Computed properties of Tl4CdHgSe4 (P2/m)

Tl4CdHgSe4 was modelled from Tl2HgSe2 (Pbam; itself a constructed crystal) by replacing 50% of the Hg by Cd in an ordered pattern.

Method
The geometry is from r2SCAN (VASP, 450 eV cutoff) under symmetry constraints. Values from the hybrid HSE06 (VASP) and PBEsol (VASP) follow a separate relaxation.

Computing times, on virtual CPUs of a shared Intel Xeon server
Method | k-points | One run
r2SCAN (VASP) | 4×2×6 | not given
PBEsol (VASP) | 4×2×6 | not given
GLLB-SC (GPAW) | 4×2×6 | 2.6 min on 2 CPUs
HSE06 (VASP) | 2×1×3 | not given
One run is the wall time to compute the 10-atom cell from scratch, at fixed geometry with those k-points, plus any analysis of its bands, orbitals and charges, which differs between methods. Semilocal runs correct the energies, forces and stresses of HSE06 (VASP) for a coarse k-mesh, and a single run's time leaves them out.

Spin-orbit coupling is left out of the properties listed below, though the crystal holds Hg and Tl. The HSE06 k-mesh is coarse, which can put its gap about 0.1 eV off.

Structure
{"space_group": "P2/m (No. 10)", "abc_angstrom": [6.349, 4.204, 11.665], "angles": [90, 90.7, 90], "sites": [["Se", "2n", 0.2533, 0.5, 0.3347], ["Se", "2n", 0.7543, 0.5, 0.163], ["Cd", "1b", 0, 0.5, 0], ["Hg", "1h", 0.5, 0.5, 0.5], ["Tl", "2m", 0.1091, 0, 0.6389], ["Tl", "2m", 0.3932, 0, 0.1389]]}

Properties
Property | r2SCAN | HSE06 | PBEsol
Band gap (eV) | 0.76 | 1.43 | 0.16
Formation energy (eV/atom) | −0.371 | −0.352 | −0.240
Volume per atom (Å³) | 31.13 | 33.25 | 28.77
Bulk modulus (GPa) | 16 | n/a | 19
Harmonic-mean electron mass (m_e) | 0.322 | n/a | n/a
Shear modulus (GPa) | 5 | n/a | 7

In r2SCAN the gap is indirect; the valence edge is mainly Se p and Tl s. mBJ in the program VASP has no result, as it failed a test of convergence.

Stability
At 0 K, PBEsol finds no imaginary vibration at the zone centre, though N12 in the program VASP finds a vibration that is very soft or unstable.